Relaxed structures from a DFT study of OH on Se's site in free-standing monolayer 2H-MoSe2

They can include metastable forms and reference structures, such as a clean host or a free molecule. Learned potentials proposed many of the starting structures, and made any amorphous part.

A slab (HMo36OSe71, net moment 1 μB), relaxed in HSE06:
109
Lattice="19.6876 0 0 -9.8438 17.05 0 0 0 19" pbc="T T F"
Se 0 1.974 7.552
Se 3.272 1.908 7.7
Se 6.554 1.896 7.74
Se 9.844 1.894 7.746
Se 13.134 1.896 7.74
Se 16.415 1.909 7.7
Se 4.924 4.739 7.736
Se 14.764 4.739 7.737
Se -1.66 4.754 7.696
Se 1.66 4.753 7.697
Se -3.286 7.58 7.739
Se 0 7.591 7.722
Se 3.287 7.58 7.739
Se -4.922 10.412 7.748
Se -1.642 10.421 7.74
Se 1.643 10.421 7.74
Se 4.924 10.412 7.747
Se -6.562 13.241 7.729
Se 6.564 13.242 7.73
Se 9.844 13.217 7.735
Se -3.286 13.258 7.742
Se 0.001 13.261 7.74
Se 3.287 13.258 7.742
Se -8.255 16.078 7.728
Se -4.935 16.096 7.722
Se -1.644 16.102 7.74
Se 1.645 16.103 7.74
Se 4.936 16.097 7.722
Se 8.253 16.079 7.727
Se 8.203 4.732 7.751
Se 11.485 4.732 7.751
Se 6.563 7.571 7.752
Se 9.844 7.568 7.757
Se 13.125 7.571 7.752
Se 8.2 10.401 7.754
Se 11.489 10.4 7.754
Mo 3.254 0.012 9.346
Mo 16.433 0.013 9.347
Mo -0.002 0.198 9.292
Mo -1.59 2.848 9.303
Mo 1.589 2.847 9.304
Mo 0 5.674 9.349
Mo 9.844 -0.002 9.391
Mo 4.895 2.843 9.378
Mo 8.196 2.836 9.395
Mo 11.492 2.837 9.396
Mo 14.793 2.844 9.379
Mo -3.275 5.678 9.382
Mo 3.275 5.678 9.382
Mo 6.557 5.675 9.399
Mo 9.844 5.674 9.404
Mo 13.131 5.675 9.399
Mo -4.918 8.517 9.399
Mo -1.639 8.52 9.385
Mo 1.64 8.52 9.385
Mo 4.919 8.518 9.399
Mo 8.2 8.511 9.406
Mo 11.488 8.511 9.406
Mo 9.845 11.342 9.402
Mo -6.555 11.361 9.399
Mo -3.281 11.362 9.393
Mo 0.001 11.365 9.39
Mo 3.283 11.362 9.393
Mo 6.557 11.362 9.399
Mo 11.477 14.147 9.38
Mo -4.937 14.208 9.383
Mo -1.643 14.208 9.389
Mo 1.644 14.208 9.389
Mo 4.938 14.208 9.384
Mo 8.214 14.15 9.38
Mo -3.298 17.047 9.381
Mo 3.299 17.048 9.382
O -0.002 1.99 10.483
Se 3.207 1.894 10.992
Se 6.536 1.889 11.031
Se 9.844 1.888 11.043
Se 13.152 1.889 11.032
Se 16.482 1.895 10.993
Se -1.613 4.7 11.001
Se 1.614 4.701 11.001
Se 4.906 4.725 11.039
Se 14.782 4.726 11.04
Se -3.271 7.568 11.04
Se 0.001 7.558 11.022
Se 3.272 7.567 11.039
Se -4.916 10.415 11.048
Se -1.638 10.414 11.039
Se 1.639 10.414 11.039
Se 4.918 10.415 11.048
Se 9.844 13.239 11.045
Se -6.565 13.263 11.049
Se -3.29 13.266 11.035
Se 0.001 13.263 11.038
Se 3.291 13.266 11.035
Se 6.567 13.264 11.048
Se -8.273 16.149 10.969
Se -4.964 16.115 11.017
Se -1.653 16.104 11.035
Se 1.653 16.104 11.035
Se 4.964 16.115 11.017
Se 8.271 16.15 10.971
Se 8.197 4.725 11.05
Se 11.491 4.725 11.05
Se 6.555 7.567 11.052
Se 9.844 7.567 11.056
Se 13.133 7.567 11.053
Se 8.197 10.408 11.052
Se 11.492 10.408 11.052
H -0.004 2.026 11.448

A slab (HMo36OSe71, charge -1), relaxed in r2SCAN+rVV10:
109
Lattice="19.822 0 0 -9.911 17.1663 0 0 0 19" pbc="T T F"
Se 0.004 1.909 7.381
Se 3.28 1.937 7.673
Se 6.603 1.914 7.703
Se 9.913 1.911 7.716
Se 13.223 1.914 7.703
Se 16.546 1.939 7.673
Se -1.665 4.73 7.674
Se 1.666 4.732 7.673
Se 4.967 4.775 7.696
Se 8.263 4.769 7.723
Se 11.562 4.769 7.723
Se 14.857 4.775 7.697
Se -3.304 7.622 7.703
Se 0.001 7.622 7.682
Se 3.307 7.621 7.703
Se 6.61 7.631 7.723
Se 9.913 7.63 7.729
Se 13.215 7.631 7.723
Se -4.957 10.489 7.716
Se -1.652 10.487 7.708
Se 1.655 10.487 7.708
Se 4.96 10.489 7.717
Se 8.26 10.488 7.723
Se 11.565 10.488 7.723
Se 9.913 13.338 7.696
Se -6.614 13.353 7.702
Se -3.306 13.352 7.708
Se 0.002 13.352 7.707
Se 3.309 13.352 7.708
Se 6.618 13.354 7.703
Se -8.299 16.219 7.674
Se -4.961 16.216 7.681
Se -1.652 16.216 7.708
Se 1.656 16.216 7.708
Se 4.964 16.217 7.681
Se 8.301 16.219 7.673
Mo 0.001 0.219 9.25
Mo 3.282 0.013 9.31
Mo 16.544 0.014 9.31
Mo -1.461 2.751 9.25
Mo 1.468 2.754 9.251
Mo 4.95 2.882 9.348
Mo 14.875 2.883 9.348
Mo 0.001 5.696 9.311
Mo 3.32 5.706 9.348
Mo 16.504 5.707 9.348
Mo 8.283 14.3 9.348
Mo 11.543 14.299 9.348
Mo 6.592 0.003 9.354
Mo 9.913 0.002 9.366
Mo 13.233 0.003 9.355
Mo 8.253 2.856 9.372
Mo 11.572 2.856 9.372
Mo 6.605 5.72 9.375
Mo 9.912 5.72 9.383
Mo 13.22 5.72 9.375
Mo -4.945 8.58 9.372
Mo -1.644 8.568 9.355
Mo 1.647 8.568 9.355
Mo 4.949 8.58 9.373
Mo 8.259 8.584 9.383
Mo 11.566 8.584 9.383
Mo -3.303 11.444 9.366
Mo 0.002 11.442 9.362
Mo 3.307 11.444 9.367
Mo 9.913 11.448 9.375
Mo -6.604 11.454 9.372
Mo 6.608 11.454 9.373
Mo -4.965 14.318 9.354
Mo -1.652 14.307 9.362
Mo 1.656 14.307 9.362
Mo 4.968 14.319 9.355
O 0.003 1.91 10.635
Se 3.199 1.917 10.956
Se 6.578 1.905 11.016
Se 9.913 1.903 11.027
Se 13.248 1.905 11.017
Se 16.628 1.918 10.956
Se -1.607 4.669 10.955
Se 1.609 4.671 10.956
Se 4.943 4.76 11.024
Se 8.254 4.761 11.033
Se 11.57 4.762 11.033
Se 14.882 4.761 11.024
Se -3.285 7.604 11.017
Se 0.001 7.581 10.996
Se 3.288 7.604 11.017
Se 6.6 7.627 11.033
Se 9.913 7.63 11.039
Se 13.225 7.628 11.033
Se -4.95 10.493 11.027
Se -1.647 10.478 11.015
Se 1.65 10.478 11.015
Se 4.954 10.493 11.027
Se 8.258 10.499 11.033
Se 11.568 10.499 11.033
Se -6.619 13.38 11.017
Se -3.312 13.361 11.014
Se 0.002 13.352 11.018
Se 3.315 13.361 11.015
Se 6.623 13.38 11.017
Se 9.913 13.367 11.023
Se -4.996 16.237 10.996
Se -1.663 16.217 11.015
Se 1.666 16.217 11.015
Se 5 16.238 10.996
Se -8.322 16.3 10.954
Se 8.324 16.3 10.956
H 0.008 1.915 11.619

A slab (HMo36OSe71, charge -1, net moment 2 μB), relaxed in r2SCAN+rVV10:
109
Lattice="19.822 0 0 -9.911 17.1663 0 0 0 19" pbc="T T F"
Se 0.006 1.912 7.625
Se 3.328 1.911 7.713
Se 16.498 1.91 7.712
Se -1.662 4.78 7.717
Se 1.668 4.784 7.715
Se 0.002 7.644 7.745
Se -8.253 16.197 7.716
Se -4.941 16.205 7.745
Se 4.944 16.205 7.745
Se 8.254 16.195 7.714
Se 6.614 1.91 7.764
Se 9.912 1.909 7.771
Se 13.21 1.909 7.764
Se 4.966 4.773 7.761
Se 8.263 4.771 7.776
Se 11.562 4.77 7.775
Se 14.86 4.772 7.76
Se -3.306 7.63 7.764
Se 3.31 7.632 7.765
Se 6.612 7.631 7.776
Se 9.913 7.63 7.78
Se 13.213 7.63 7.775
Se -4.956 10.489 7.772
Se -1.652 10.495 7.762
Se 1.655 10.495 7.763
Se 4.959 10.489 7.772
Se 8.261 10.488 7.776
Se 11.563 10.488 7.775
Se -6.607 13.348 7.764
Se -3.298 13.347 7.762
Se 3.301 13.347 7.762
Se 6.609 13.347 7.764
Se 9.912 13.343 7.76
Se 0.001 13.351 7.764
Se -1.645 16.211 7.762
Se 1.648 16.21 7.762
Mo 1.669 2.866 9.323
Mo 18.16 2.857 9.322
Mo 9.908 17.163 9.322
Mo 3.302 0.005 9.376
Mo 16.524 0.004 9.376
Mo 4.946 2.86 9.408
Mo 8.261 2.862 9.426
Mo 11.564 2.861 9.426
Mo 14.879 2.859 9.407
Mo -3.297 5.709 9.407
Mo 0.004 5.718 9.377
Mo 3.3 5.712 9.408
Mo 6.608 5.721 9.427
Mo 9.913 5.722 9.434
Mo 13.218 5.72 9.426
Mo -4.955 8.581 9.426
Mo -1.645 8.585 9.412
Mo 1.648 8.586 9.412
Mo 4.958 8.582 9.427
Mo 8.26 8.584 9.434
Mo 11.565 8.584 9.434
Mo -6.608 11.445 9.426
Mo -3.301 11.445 9.422
Mo 0.001 11.444 9.419
Mo 3.303 11.445 9.422
Mo 6.61 11.445 9.426
Mo 9.912 11.448 9.427
Mo -8.266 14.317 9.407
Mo -4.949 14.308 9.411
Mo -1.651 14.305 9.419
Mo 1.653 14.305 9.419
Mo 4.952 14.308 9.411
Mo 8.266 14.317 9.407
Mo -3.302 17.16 9.411
Mo 0.002 17.164 9.422
Mo 3.304 17.16 9.411
O 0.002 1.909 10.411
Se 3.254 1.906 11.032
Se 16.571 1.905 11.032
Se -1.621 4.718 11.027
Se 1.626 4.722 11.031
Se -8.286 16.263 11.028
Se 8.286 16.261 11.03
Se 6.594 1.903 11.068
Se 9.913 1.904 11.08
Se 13.231 1.903 11.067
Se 4.944 4.76 11.068
Se 8.256 4.765 11.085
Se 11.569 4.765 11.085
Se 14.882 4.759 11.067
Se -3.291 7.616 11.067
Se 0.001 7.609 11.053
Se 3.294 7.618 11.068
Se 6.604 7.627 11.085
Se 9.913 7.63 11.09
Se 13.221 7.626 11.085
Se -4.952 10.492 11.079
Se -1.649 10.486 11.074
Se 1.651 10.487 11.074
Se 4.954 10.492 11.08
Se 8.26 10.497 11.085
Se 11.564 10.497 11.085
Se -6.612 13.368 11.067
Se -3.305 13.355 11.074
Se 0.001 13.351 11.074
Se 3.307 13.355 11.074
Se 6.613 13.367 11.068
Se 9.912 13.369 11.068
Se -4.972 16.222 11.052
Se -1.654 16.212 11.074
Se 1.657 16.212 11.074
Se 4.974 16.223 11.052
H 0.006 1.908 11.375

A slab (HMo36OSe71, charge -1), relaxed in r2SCAN+rVV10:
109
Lattice="19.822 0 0 -9.911 17.1663 0 0 0 19" pbc="T T F"
Se 3.386 1.897 7.647
Se -0.016 1.952 7.608
Se 6.63 1.909 7.749
Se 13.209 1.914 7.749
Se 16.489 1.92 7.686
Se 1.634 4.714 7.745
Se -1.691 4.784 7.702
Se 4.96 4.768 7.744
Se -0.004 7.634 7.726
Se 3.302 7.611 7.747
Se -3.291 13.344 7.747
Se 3.307 13.345 7.748
Se 6.61 13.35 7.749
Se -8.262 16.233 7.72
Se -4.926 16.2 7.724
Se -1.636 16.208 7.747
Se 1.654 16.21 7.75
Se 4.952 16.21 7.735
Se 8.273 16.212 7.704
Se 9.917 1.91 7.755
Se 8.262 4.772 7.76
Se 11.557 4.777 7.764
Se 14.848 4.779 7.751
Se -3.314 7.638 7.757
Se 6.61 7.631 7.762
Se 9.908 7.637 7.768
Se 13.208 7.638 7.765
Se -4.961 10.499 7.766
Se -1.652 10.489 7.752
Se 1.656 10.484 7.754
Se 4.957 10.484 7.758
Se 8.26 10.496 7.765
Se 11.559 10.5 7.769
Se 0.006 13.347 7.752
Se -6.616 13.37 7.759
Se 9.909 13.362 7.75
Mo -0.03 0.085 9.315
Mo 1.738 2.694 9.298
Mo 18.126 2.869 9.317
Mo 3.343 0.043 9.355
Mo 9.918 0.002 9.408
Mo 13.219 0.003 9.398
Mo 16.537 0.023 9.36
Mo 4.949 2.843 9.391
Mo 8.27 2.862 9.412
Mo 11.561 2.864 9.413
Mo 14.88 2.854 9.395
Mo -0.057 5.726 9.369
Mo 3.294 5.694 9.387
Mo 6.605 5.72 9.411
Mo 9.907 5.727 9.422
Mo 13.209 5.729 9.417
Mo 16.509 5.716 9.401
Mo -1.639 8.581 9.404
Mo 1.645 8.565 9.399
Mo 4.951 8.572 9.412
Mo 8.256 8.59 9.422
Mo 11.561 8.588 9.425
Mo 14.86 8.586 9.418
Mo -3.296 11.449 9.412
Mo 0.002 11.439 9.407
Mo 3.307 11.443 9.409
Mo 6.606 11.448 9.415
Mo -6.613 11.463 9.417
Mo 9.906 11.466 9.419
Mo -8.282 14.343 9.4
Mo -4.934 14.31 9.398
Mo -1.646 14.302 9.406
Mo 1.661 14.301 9.405
Mo 4.959 14.307 9.399
Mo 8.262 14.321 9.398
Mo -3.293 17.16 9.396
O -0.066 1.948 10.428
Se 16.559 1.907 11.033
Se 1.608 4.636 10.955
Se -1.645 4.725 11.029
Se 4.936 4.753 11.049
Se -4.96 16.223 11.039
Se 4.983 16.229 11.035
Se -8.285 16.312 11.005
Se 8.295 16.281 11.018
Se 3.308 1.877 11.072
Se 6.606 1.902 11.054
Se 9.916 1.904 11.069
Se 13.228 1.907 11.056
Se 8.252 4.766 11.073
Se 11.562 4.769 11.073
Se 14.866 4.761 11.059
Se -3.297 7.625 11.059
Se 0 7.602 11.053
Se 3.287 7.594 11.054
Se 6.6 7.625 11.071
Se 9.906 7.635 11.079
Se 13.215 7.633 11.077
Se -4.956 10.503 11.067
Se -1.647 10.484 11.065
Se 1.654 10.475 11.057
Se 4.951 10.485 11.067
Se 8.256 10.503 11.075
Se 11.56 10.509 11.074
Se 0.007 13.348 11.061
Se -6.616 13.393 11.052
Se -3.296 13.355 11.065
Se 3.312 13.353 11.061
Se 6.612 13.37 11.061
Se 9.908 13.387 11.064
Se -1.647 16.211 11.06
Se 1.664 16.212 11.059
H -0.106 1.925 11.392

A slab (HMo36OSe71, charge -1), relaxed in r2SCAN+rVV10:
109
Lattice="19.822 0 0 -9.911 17.1663 0 0 0 19" pbc="T T F"
Se 0.008 1.904 7.379
Se 3.286 1.932 7.67
Se 6.611 1.908 7.7
Se 9.921 1.906 7.716
Se 13.23 1.909 7.705
Se 16.553 1.937 7.68
Se -1.66 4.722 7.681
Se 1.672 4.727 7.672
Se 4.974 4.769 7.695
Se 8.27 4.764 7.722
Se 11.57 4.764 7.725
Se 14.864 4.769 7.701
Se -3.298 7.614 7.705
Se 0.008 7.615 7.683
Se 3.313 7.615 7.704
Se 6.617 7.625 7.722
Se 9.92 7.624 7.728
Se 13.222 7.625 7.724
Se -4.949 10.482 7.716
Se -1.645 10.48 7.709
Se 1.662 10.481 7.709
Se 4.967 10.483 7.716
Se 8.267 10.483 7.722
Se 11.572 10.483 7.722
Se -6.606 13.347 7.699
Se -3.297 13.345 7.706
Se 0.01 13.345 7.707
Se 3.316 13.346 7.709
Se 6.624 13.349 7.703
Se 9.919 13.334 7.693
Se -8.291 16.216 7.67
Se -4.952 16.21 7.677
Se -1.643 16.21 7.706
Se 1.664 16.211 7.709
Se 4.971 16.212 7.683
Se 8.305 16.216 7.671
Mo 0.007 0.214 9.247
Mo 1.473 2.748 9.248
Mo 3.291 0.007 9.307
Mo 16.55 0.009 9.313
Mo -1.451 2.744 9.255
Mo 4.957 2.876 9.344
Mo 0.007 5.69 9.313
Mo 3.326 5.698 9.347
Mo 8.291 14.297 9.346
Mo 11.551 14.294 9.343
Mo 8.26 2.85 9.371
Mo 11.579 2.85 9.374
Mo 14.88 2.879 9.353
Mo 6.611 5.714 9.373
Mo 9.919 5.715 9.383
Mo 13.226 5.715 9.378
Mo 16.509 5.702 9.353
Mo -4.939 8.574 9.374
Mo -1.638 8.561 9.357
Mo 1.654 8.562 9.356
Mo 4.956 8.574 9.372
Mo 8.266 8.579 9.382
Mo 11.573 8.579 9.383
Mo -6.597 11.448 9.37
Mo -3.296 11.438 9.366
Mo 0.009 11.436 9.362
Mo 3.313 11.438 9.367
Mo 6.615 11.448 9.372
Mo 9.919 11.444 9.373
Mo -4.957 14.312 9.351
Mo -1.645 14.301 9.36
Mo 1.663 14.301 9.362
Mo 4.975 14.313 9.355
Mo -3.311 17.163 9.351
Mo 0.009 17.162 9.366
Mo 3.329 17.164 9.357
O 0.014 1.9 10.636
Se 3.205 1.911 10.953
Se 6.584 1.898 11.014
Se 9.918 1.897 11.027
Se 13.253 1.899 11.02
Se 16.634 1.913 10.96
Se -1.6 4.664 10.96
Se 1.614 4.663 10.957
Se 4.95 4.753 11.022
Se 8.26 4.755 11.032
Se 11.576 4.756 11.035
Se 14.887 4.756 11.029
Se -3.278 7.6 11.02
Se 0.009 7.575 10.998
Se 3.295 7.597 11.016
Se 6.607 7.622 11.032
Se 9.919 7.625 11.039
Se 13.231 7.624 11.035
Se -4.944 10.489 11.026
Se -1.64 10.473 11.015
Se 1.657 10.472 11.016
Se 4.961 10.487 11.027
Se 8.265 10.494 11.032
Se 11.574 10.495 11.031
Se 0.008 13.346 11.017
Se -6.612 13.375 11.014
Se -3.305 13.356 11.013
Se 3.322 13.355 11.015
Se 6.631 13.375 11.016
Se 9.921 13.363 11.021
Se -4.989 16.231 10.992
Se -1.657 16.211 11.013
Se 1.673 16.211 11.015
Se 5.007 16.231 10.998
Se -8.313 16.295 10.951
Se 8.332 16.297 10.956
H 0.017 1.899 11.621

A slab (HMo36OSe71, charge -1, net moment 2 μB), relaxed in HSE06:
109
Lattice="19.6876 0 0 -9.8438 17.05 0 0 0 19" pbc="T T F"
Se 0.024 1.907 7.644
Se 3.335 1.904 7.711
Se 16.354 1.871 7.699
Se -1.62 4.71 7.744
Se 1.675 4.776 7.71
Se 0.005 7.593 7.743
Se -8.215 16.135 7.747
Se -4.906 16.098 7.744
Se 4.886 16.081 7.747
Se 8.156 16.067 7.698
Se 6.58 1.896 7.764
Se 9.845 1.892 7.769
Se 13.109 1.888 7.761
Se 4.946 4.749 7.762
Se 8.215 4.74 7.774
Se 11.488 4.735 7.772
Se 14.768 4.727 7.761
Se -3.278 7.563 7.761
Se 3.293 7.591 7.763
Se 6.573 7.586 7.774
Se 9.851 7.582 7.777
Se 13.128 7.575 7.773
Se -4.926 10.418 7.77
Se -1.645 10.419 7.762
Se 1.638 10.424 7.761
Se 4.921 10.421 7.769
Se 8.205 10.424 7.773
Se 11.483 10.424 7.774
Se 6.549 13.249 7.763
Se -6.574 13.272 7.762
Se -3.284 13.257 7.763
Se -0.007 13.256 7.763
Se 3.267 13.251 7.761
Se 9.838 13.269 7.764
Se -1.638 16.098 7.762
Se 1.625 16.094 7.761
Mo 17.989 2.749 9.325
Mo 1.725 2.889 9.33
Mo 9.733 17.045 9.327
Mo 3.318 0.031 9.38
Mo 4.937 2.847 9.404
Mo 8.212 2.842 9.419
Mo 11.483 2.838 9.418
Mo 14.765 2.818 9.402
Mo -3.268 5.66 9.399
Mo 0.044 5.697 9.378
Mo 3.293 5.691 9.403
Mo 6.575 5.691 9.419
Mo 9.853 5.686 9.424
Mo 13.133 5.675 9.417
Mo -4.915 8.518 9.416
Mo -1.637 8.519 9.405
Mo 1.638 8.532 9.407
Mo 4.927 8.532 9.419
Mo 8.21 8.532 9.425
Mo 11.491 8.529 9.424
Mo -6.565 11.376 9.417
Mo -3.283 11.365 9.414
Mo -0.004 11.364 9.413
Mo 3.275 11.366 9.416
Mo 6.559 11.367 9.42
Mo 9.841 11.378 9.419
Mo -8.216 14.232 9.401
Mo -4.925 14.214 9.406
Mo -1.644 14.205 9.413
Mo 1.631 14.202 9.413
Mo 4.904 14.198 9.408
Mo 8.183 14.22 9.404
Mo -3.276 17.043 9.408
Mo -0.003 17.044 9.416
Mo 3.264 17.04 9.407
Mo 6.537 17.035 9.377
O 0.046 1.919 10.396
Se 3.277 1.9 11.042
Se -1.597 4.652 10.994
Se 1.641 4.729 11.041
Se 0.003 7.566 11.049
Se 4.911 16.097 11.046
Se -8.253 16.186 10.995
Se 6.564 1.892 11.058
Se 9.845 1.889 11.068
Se 13.127 1.884 11.058
Se 16.417 1.859 11.051
Se 4.927 4.739 11.056
Se 8.21 4.736 11.07
Se 11.495 4.732 11.07
Se 14.787 4.716 11.051
Se -3.266 7.55 11.053
Se 3.28 7.579 11.057
Se 6.566 7.583 11.07
Se 9.852 7.582 11.073
Se 13.136 7.572 11.067
Se -4.922 10.419 11.063
Se -1.644 10.41 11.059
Se 1.635 10.416 11.063
Se 4.917 10.422 11.069
Se 8.205 10.431 11.071
Se 11.486 10.431 11.068
Se -6.578 13.288 11.055
Se -3.289 13.262 11.06
Se -0.008 13.256 11.063
Se 3.271 13.258 11.064
Se 6.554 13.268 11.06
Se 9.838 13.29 11.053
Se -4.929 16.11 11.052
Se -1.645 16.099 11.064
Se 1.633 16.096 11.064
Se 8.176 16.129 11.054
H 0.045 1.919 11.356

A slab (HMo36OSe71, charge -1), relaxed in HSE06:
109
Lattice="19.6876 0 0 -9.8438 17.05 0 0 0 19" pbc="T T F"
Se -0.001 1.896 7.387
Se 3.252 1.926 7.678
Se 6.555 1.901 7.703
Se 9.844 1.897 7.715
Se 13.133 1.901 7.703
Se 16.435 1.925 7.677
Se -1.654 4.695 7.677
Se 1.654 4.694 7.678
Se 4.934 4.743 7.696
Se 8.205 4.736 7.721
Se 11.482 4.736 7.721
Se 14.754 4.742 7.696
Se -3.283 7.567 7.703
Se 0 7.569 7.681
Se 3.284 7.568 7.703
Se 6.564 7.579 7.721
Se 9.844 7.577 7.726
Se 13.123 7.579 7.721
Se -4.925 10.417 7.715
Se -1.642 10.415 7.707
Se 1.642 10.415 7.707
Se 4.925 10.417 7.715
Se 8.203 10.416 7.721
Se 11.485 10.416 7.721
Se 9.844 13.246 7.696
Se -6.572 13.263 7.703
Se -3.286 13.261 7.707
Se 0 13.26 7.706
Se 3.285 13.261 7.707
Se 6.572 13.263 7.702
Se -8.247 16.111 7.678
Se -4.929 16.106 7.681
Se -1.643 16.106 7.707
Se 1.643 16.105 7.707
Se 4.929 16.106 7.681
Se 8.247 16.111 7.678
Mo 3.261 0.011 9.306
Mo 6.545 0.002 9.347
Mo 13.142 0.002 9.347
Mo 16.426 0.011 9.306
Mo 0 0.223 9.251
Mo -1.452 2.732 9.251
Mo 1.45 2.731 9.251
Mo 4.916 2.866 9.342
Mo 14.772 2.866 9.342
Mo 0 5.66 9.306
Mo 3.301 5.666 9.342
Mo 16.388 5.666 9.342
Mo -1.634 8.508 9.347
Mo 1.634 8.508 9.347
Mo -4.933 14.221 9.347
Mo 4.933 14.221 9.347
Mo 8.227 14.198 9.342
Mo 11.46 14.199 9.342
Mo 9.844 0.001 9.358
Mo 8.196 2.836 9.364
Mo 11.491 2.836 9.364
Mo 6.56 5.681 9.366
Mo 9.844 5.681 9.373
Mo 13.128 5.681 9.366
Mo -4.914 8.521 9.364
Mo 4.914 8.521 9.364
Mo 8.202 8.525 9.373
Mo 11.486 8.525 9.373
Mo -6.562 11.374 9.364
Mo -3.283 11.365 9.358
Mo 0 11.364 9.354
Mo 3.283 11.365 9.358
Mo 6.562 11.374 9.364
Mo 9.844 11.368 9.366
Mo -1.643 14.209 9.354
Mo 1.642 14.209 9.354
O -0.001 1.896 10.634
Se 3.178 1.904 10.944
Se 16.509 1.903 10.944
Se -1.598 4.642 10.943
Se 1.598 4.641 10.943
Se -8.265 16.186 10.943
Se 8.265 16.186 10.943
Se 6.532 1.892 11.002
Se 9.844 1.89 11.011
Se 13.155 1.892 11.001
Se 4.912 4.73 11.011
Se 8.198 4.729 11.017
Se 11.489 4.729 11.017
Se 14.776 4.729 11.01
Se 0 7.531 10.983
Se -3.265 7.552 11.001
Se 3.265 7.552 11.002
Se 6.555 7.576 11.017
Se 9.844 7.577 11.023
Se 13.133 7.576 11.017
Se -4.919 10.421 11.011
Se -1.638 10.406 10.999
Se 1.638 10.406 10.999
Se 4.919 10.421 11.011
Se 8.2 10.426 11.017
Se 11.488 10.426 11.017
Se -6.576 13.287 11.002
Se -3.291 13.269 10.999
Se 0 13.261 11.002
Se 3.291 13.269 10.999
Se 6.576 13.287 11.002
Se 9.844 13.272 11.01
Se -4.963 16.126 10.983
Se -1.653 16.106 10.999
Se 1.653 16.106 10.999
Se 4.962 16.125 10.983
H -0.001 1.897 11.613

A slab (HMo36OSe71, charge -1), relaxed in HSE06:
109
Lattice="19.6876 0 0 -9.8438 17.05 0 0 0 19" pbc="T T F"
Se 0.01 1.919 7.641
Se 3.361 1.901 7.695
Se 16.353 1.883 7.703
Se -1.643 4.725 7.736
Se 1.657 4.735 7.734
Se 0.001 7.589 7.741
Se -4.887 16.094 7.738
Se 4.888 16.085 7.747
Se 8.153 16.074 7.692
Se 6.595 1.892 7.766
Se 9.85 1.892 7.771
Se 13.109 1.89 7.762
Se 4.945 4.742 7.763
Se 8.215 4.74 7.775
Se 11.485 4.739 7.775
Se 14.758 4.733 7.762
Se -3.284 7.569 7.765
Se 3.288 7.573 7.762
Se 6.571 7.583 7.775
Se 9.848 7.585 7.778
Se 13.124 7.581 7.774
Se -4.926 10.423 7.77
Se -1.644 10.417 7.763
Se 1.641 10.416 7.763
Se 4.921 10.414 7.769
Se 8.205 10.426 7.772
Se 11.483 10.431 7.774
Se 3.271 13.249 7.761
Se -6.569 13.28 7.761
Se -3.278 13.256 7.765
Se -0.001 13.252 7.764
Se 6.552 13.251 7.762
Se 9.842 13.28 7.762
Se -1.627 16.095 7.763
Se 1.63 16.092 7.762
Se -8.207 16.156 7.752
Mo 19.56 0.016 9.32
Mo 1.754 2.795 9.331
Mo 17.988 2.779 9.328
Mo 3.358 0.043 9.381
Mo 4.947 2.837 9.407
Mo 8.22 2.842 9.422
Mo 11.485 2.84 9.421
Mo 14.76 2.825 9.404
Mo 0.005 5.696 9.377
Mo 3.289 5.674 9.402
Mo 6.575 5.687 9.42
Mo 9.85 5.689 9.426
Mo 13.127 5.682 9.42
Mo 16.406 5.664 9.402
Mo -4.92 8.525 9.418
Mo -1.636 8.52 9.406
Mo 1.638 8.52 9.406
Mo 4.922 8.523 9.418
Mo 8.208 8.535 9.425
Mo 11.487 8.534 9.424
Mo -6.565 11.385 9.417
Mo -3.28 11.365 9.415
Mo -0.001 11.36 9.413
Mo 3.278 11.361 9.415
Mo 6.56 11.366 9.418
Mo 9.84 11.385 9.418
Mo -8.209 14.244 9.397
Mo -4.917 14.215 9.407
Mo -1.636 14.203 9.414
Mo 1.637 14.199 9.414
Mo 4.908 14.2 9.407
Mo 8.185 14.229 9.401
Mo -3.263 17.038 9.41
Mo 0.004 17.042 9.418
Mo 3.267 17.041 9.408
Mo 6.537 17.044 9.376
O 0.02 1.945 10.399
Se 16.416 1.868 11.048
Se -1.614 4.671 11.008
Se 1.629 4.684 11.011
Se 9.843 13.302 11.049
Se 4.915 16.099 11.046
Se -8.252 16.208 10.981
Se 3.302 1.889 11.063
Se 6.578 1.887 11.061
Se 9.851 1.888 11.071
Se 13.127 1.885 11.061
Se 4.926 4.733 11.056
Se 8.209 4.737 11.073
Se 11.491 4.735 11.072
Se 14.776 4.722 11.056
Se -3.272 7.558 11.054
Se 0.001 7.561 11.051
Se 3.275 7.561 11.057
Se 6.564 7.581 11.07
Se 9.848 7.587 11.074
Se 13.131 7.58 11.069
Se -4.924 10.426 11.064
Se -1.641 10.41 11.061
Se 1.638 10.408 11.061
Se 4.918 10.416 11.067
Se 8.205 10.435 11.071
Se 11.484 10.44 11.067
Se -6.577 13.297 11.054
Se -3.284 13.261 11.06
Se -0.001 13.251 11.064
Se 3.277 13.255 11.064
Se 6.559 13.27 11.057
Se -4.912 16.105 11.061
Se -1.635 16.095 11.067
Se 1.64 16.093 11.066
Se 8.177 16.139 11.053
H 0.017 1.943 11.359
